Relaxed surfaces of Sc6AsSe5 (C2/m)

Miller indices refer to the conventional cell with roughly a = 6.7 Å, b = 11.6 Å, c = 6.7 Å, beta = 109.3°. A slab's termination, or an adsorbate's site, needn't be the most stable one. Unless it was free, the lattice is the bulk crystal's, which may come from another functional.

A (131) slab with H added as an adsorbate (3 As, 1 H, 18 Sc and 15 Se atoms), relaxed in RPBE with the first 23 atoms held:
37
Lattice="8.7674 0 0 -3.5048 10.5105 0 0 0 20.6744" pbc="T T F"
Se 2.627 0.87 6.137
As 4.395 4.383 6.116
Se 0.863 6.134 6.132
Se -2.619 7.901 6.135
Se 2.645 9.642 6.122
Se -0.846 2.627 6.17
Sc 0.001 0.008 6.543
Sc 5.239 1.84 6.512
Sc 1.854 3.542 6.51
Sc 6.939 5.223 6.511
Sc 3.532 6.92 6.499
Sc 0.02 8.763 6.537
Sc 4.393 4.389 9.028
Se 8.745 -0.001 9.105
Sc 2.638 0.82 9.083
Se 5.262 1.76 9.088
Se 1.762 3.509 9.087
Se -1.738 5.258 9.087
Sc 0.885 6.197 9.092
Se 3.546 7.018 9.07
Sc -2.561 7.912 9.084
As 0.009 8.764 9.087
Sc 2.579 9.615 9.091
Sc -0.877 2.627 9.136
Sc 0.013 8.768 11.64
Sc -0.015 0.098 11.682
Sc 5.356 1.797 11.662
Sc 1.667 3.479 11.671
Sc 7.029 5.165 11.667
Sc 3.53 7.002 11.922
Se 2.661 0.884 12.021
As -0.872 2.634 12.043
Se 4.367 4.355 11.953
Se 0.858 6.134 11.976
Se -2.591 7.898 11.985
Se 2.633 9.658 11.986
H 3.516 6.994 13.752

A (131) slab with H added as an adsorbate (3 As, 1 H, 18 Sc and 15 Se atoms), relaxed in RPBE with the first 23 atoms held:
37
Lattice="8.7674 0 0 -3.5048 10.5105 0 0 0 20.6744" pbc="T T F"
Se 2.627 0.87 6.137
As 4.395 4.383 6.116
Se 0.863 6.134 6.132
Se -2.619 7.901 6.135
Se 2.645 9.642 6.122
Se -0.846 2.627 6.17
Sc 0.001 0.008 6.543
Sc 5.239 1.84 6.512
Sc 1.854 3.542 6.51
Sc 6.939 5.223 6.511
Sc 3.532 6.92 6.499
Sc 0.02 8.763 6.537
Sc 4.393 4.389 9.028
Se 8.745 -0.001 9.105
Sc 2.638 0.82 9.083
Se 5.262 1.76 9.088
Se 1.762 3.509 9.087
Se -1.738 5.258 9.087
Sc 0.885 6.197 9.092
Se 3.546 7.018 9.07
Sc -2.561 7.912 9.084
As 0.009 8.764 9.087
Sc 2.579 9.615 9.091
Sc 7.876 2.623 9.133
Sc 0.098 8.785 11.629
Sc -0.044 0.201 11.668
Sc 5.345 1.685 11.655
Sc 1.546 3.478 11.655
Se 4.205 4.123 11.8
Sc 6.714 5.293 11.806
Sc 3.897 6.8 11.817
Se -2.5 8.13 11.863
Se 2.64 0.883 12.018
Se 0.922 6.157 11.989
Se 2.717 9.555 12.04
As 7.788 2.71 12.076
H 5.299 6.067 13.105

A (131) slab with OH added as an adsorbate (3 As, 1 H, 1 O, 18 Sc and 15 Se atoms), relaxed in RPBE with the first 23 atoms held:
38
Lattice="8.7674 0 0 -3.5048 10.5105 0 0 0 20.6744" pbc="T T F"
Se 2.627 0.87 6.137
As 4.395 4.383 6.116
Se 0.863 6.134 6.132
Se -2.619 7.901 6.135
Se 2.645 9.642 6.122
Se -0.846 2.627 6.17
Sc 0.001 0.008 6.543
Sc 5.239 1.84 6.512
Sc 1.854 3.542 6.51
Sc 6.939 5.223 6.511
Sc 3.532 6.92 6.499
Sc 0.02 8.763 6.537
Sc 4.393 4.389 9.028
Se 8.745 -0.001 9.105
Sc 2.638 0.82 9.083
Se 5.262 1.76 9.088
Se 1.762 3.509 9.087
Se -1.738 5.258 9.087
Sc 0.885 6.197 9.092
Se 3.546 7.018 9.07
Sc -2.561 7.912 9.084
As 0.009 8.764 9.087
Sc 2.579 9.615 9.091
Sc 7.886 2.626 9.141
Sc 0.016 8.775 11.633
Sc -0.009 0.107 11.675
Sc 5.358 1.798 11.659
Sc 1.661 3.469 11.665
Sc 7.024 5.157 11.66
Se 4.361 4.366 11.934
Se 2.666 0.885 12.031
Se 0.869 6.138 11.962
Se -2.599 7.893 11.971
Se 2.64 9.646 11.969
As -0.874 2.634 12.058
Sc 3.536 7.001 12.313
O 3.526 6.993 14.168
H 3.503 6.992 15.13

A (131) slab (3 As, 18 Sc and 15 Se atoms), relaxed in RPBE with the first 23 atoms held:
36
Lattice="8.7674 0 0 -3.5048 10.5105 0 0 0 20.6744" pbc="T T F"
Se 2.627 0.87 6.137
As 4.395 4.383 6.116
Se 0.863 6.134 6.132
Se -2.619 7.901 6.135
Se 2.645 9.642 6.122
Se -0.846 2.627 6.17
Sc 0.001 0.008 6.543
Sc 5.239 1.84 6.512
Sc 1.854 3.542 6.51
Sc 6.939 5.223 6.511
Sc 3.532 6.92 6.499
Sc 0.02 8.763 6.537
Sc 4.393 4.389 9.028
Se 8.745 -0.001 9.105
Sc 2.638 0.82 9.083
Se 5.262 1.76 9.088
Se 1.762 3.509 9.087
Se -1.738 5.258 9.087
Sc 0.885 6.197 9.092
Se 3.546 7.018 9.07
Sc -2.561 7.912 9.084
As 0.009 8.764 9.087
Sc 2.579 9.615 9.091
Sc -0.873 2.625 9.154
Sc 3.516 7.005 11.63
Sc -0.008 8.766 11.637
Sc -0.014 0.104 11.676
Sc 5.347 1.795 11.666
Sc 1.653 3.471 11.666
Sc 7.04 5.17 11.663
Se 2.655 0.884 12.039
Se 4.357 4.386 12
Se 0.887 6.146 12.035
Se 6.136 7.885 12.044
Se 2.632 9.625 12.037
As 7.885 2.633 12.068

A (10-1) slab with H added as an adsorbate (3 As, 1 H, 18 Sc and 15 Se atoms), relaxed in RPBE with the first 23 atoms held:
37
Lattice="7.8353 0 0 0 11.7716 0 0 0 20.6666" pbc="T T F"
Se 5.869 1.945 6.132
Se 1.959 1.981 6.117
As 5.876 5.886 6.116
Se 1.959 9.791 6.117
Se 5.869 9.826 6.132
Se 1.955 5.886 6.175
Sc 0.016 0 6.531
Sc 3.893 0 6.529
Sc 3.981 3.999 6.508
Sc 7.765 3.985 6.51
Sc 3.981 7.772 6.508
Sc 7.765 7.786 6.51
Sc 5.862 5.886 9.028
As 0 0 9.083
Se 3.918 0 9.083
Sc 1.918 1.899 9.082
Sc 5.918 1.899 9.085
Se 0 3.928 9.083
Se 3.918 3.889 9.083
Se 0 7.844 9.083
Se 3.918 7.882 9.083
Sc 1.918 9.873 9.082
Sc 5.918 9.873 9.085
Sc 1.97 5.886 9.132
Sc 7.821 0.002 11.639
Sc 0.064 3.999 11.654
Sc 3.849 3.989 11.665
Sc 0.064 7.777 11.654
Sc 3.849 7.785 11.664
Sc 3.94 0.001 11.908
Se 1.938 1.976 11.976
Se 5.898 2.011 11.987
As 1.963 5.887 12.04
Se 5.869 5.887 11.984
Se 1.939 9.799 11.978
Se 5.899 9.764 11.986
H 3.918 0.001 13.737

A (10-1) slab with H added as an adsorbate (3 As, 1 H, 18 Sc and 15 Se atoms), relaxed in RPBE with the first 23 atoms held:
37
Lattice="7.8353 0 0 0 11.7716 0 0 0 20.6666" pbc="T T F"
Se 5.869 1.945 6.132
Se 1.959 1.981 6.117
As 5.876 5.886 6.116
Se 1.959 9.791 6.117
Se 5.869 9.826 6.132
Se 1.955 5.886 6.175
Sc 0.016 0 6.531
Sc 3.893 0 6.529
Sc 3.981 3.999 6.508
Sc 7.765 3.985 6.51
Sc 3.981 7.772 6.508
Sc 7.765 7.786 6.51
Sc 5.862 5.886 9.028
As 0 0 9.083
Se 3.918 0 9.083
Sc 1.918 1.899 9.082
Sc 5.918 1.899 9.085
Se 0 3.928 9.083
Se 3.918 3.889 9.083
Se 0 7.844 9.083
Se 3.918 7.882 9.083
Sc 1.918 9.873 9.082
Sc 5.918 9.873 9.085
Sc 1.974 5.886 9.138
Sc 0.122 4.004 11.644
Sc 3.815 4.019 11.647
Sc 0.122 7.768 11.644
Sc 3.815 7.752 11.647
Sc 4.326 0 11.782
Sc 7.529 0 11.752
Se 5.885 2.262 11.861
Se 5.885 9.51 11.861
Se 1.98 1.893 11.998
Se 5.885 5.886 11.953
Se 1.98 9.878 11.998
As 1.963 5.886 12.103
H 5.91 0 13.037

A (10-1) slab with OH added as an adsorbate (3 As, 1 H, 1 O, 18 Sc and 15 Se atoms), relaxed in RPBE with the first 23 atoms held:
38
Lattice="7.8353 0 0 0 11.7716 0 0 0 20.6666" pbc="T T F"
Se 5.869 1.945 6.132
Se 1.959 1.981 6.117
As 5.876 5.886 6.116
Se 1.959 9.791 6.117
Se 5.869 9.826 6.132
Se 1.955 5.886 6.175
Sc 0.016 0 6.531
Sc 3.893 0 6.529
Sc 3.981 3.999 6.508
Sc 7.765 3.985 6.51
Sc 3.981 7.772 6.508
Sc 7.765 7.786 6.51
Sc 5.862 5.886 9.028
As 0 0 9.083
Se 3.918 0 9.083
Sc 1.918 1.899 9.082
Sc 5.918 1.899 9.085
Se 0 3.928 9.083
Se 3.918 3.889 9.083
Se 0 7.844 9.083
Se 3.918 7.882 9.083
Sc 1.918 9.873 9.082
Sc 5.918 9.873 9.085
Sc 1.962 5.886 9.138
Sc 7.819 0 11.628
Sc 0.066 4.014 11.653
Sc 3.847 3.989 11.658
Sc 0.066 7.758 11.653
Sc 3.847 7.782 11.658
Se 1.944 1.967 11.966
Se 5.891 2.004 11.978
Se 5.868 5.886 11.99
Se 1.944 9.804 11.966
Se 5.891 9.768 11.978
As 1.967 5.886 12.054
Sc 3.942 0 12.308
O 3.926 0 14.164
H 3.866 0 15.124

A (10-1) slab (3 As, 18 Sc and 15 Se atoms), relaxed in RPBE with the first 23 atoms held:
36
Lattice="7.8353 0 0 0 11.7716 0 0 0 20.6666" pbc="T T F"
Se 5.869 1.945 6.132
Se 1.959 1.981 6.117
As 5.876 5.886 6.116
Se 1.959 9.791 6.117
Se 5.869 9.826 6.132
Se 1.955 5.886 6.175
Sc 0.016 0 6.531
Sc 3.893 0 6.529
Sc 3.981 3.999 6.508
Sc 7.765 3.985 6.51
Sc 3.981 7.772 6.508
Sc 7.765 7.786 6.51
Sc 5.862 5.886 9.028
As 0 0 9.083
Se 3.918 0 9.083
Sc 1.918 1.899 9.082
Sc 5.918 1.899 9.085
Se 0 3.928 9.083
Se 3.918 3.889 9.083
Se 0 7.844 9.083
Se 3.918 7.882 9.083
Sc 1.918 9.873 9.082
Sc 5.918 9.873 9.085
Sc 1.975 5.886 9.142
Sc 3.943 0 11.636
Sc 7.819 0 11.634
Sc 0.071 3.983 11.656
Sc 3.853 3.999 11.658
Sc 0.071 7.789 11.656
Sc 3.853 7.772 11.658
Se 1.967 1.946 12.039
Se 5.881 5.886 11.995
Se 1.967 9.826 12.039
Se 5.876 1.982 12.055
As 1.958 5.886 12.055
Se 5.876 9.79 12.055
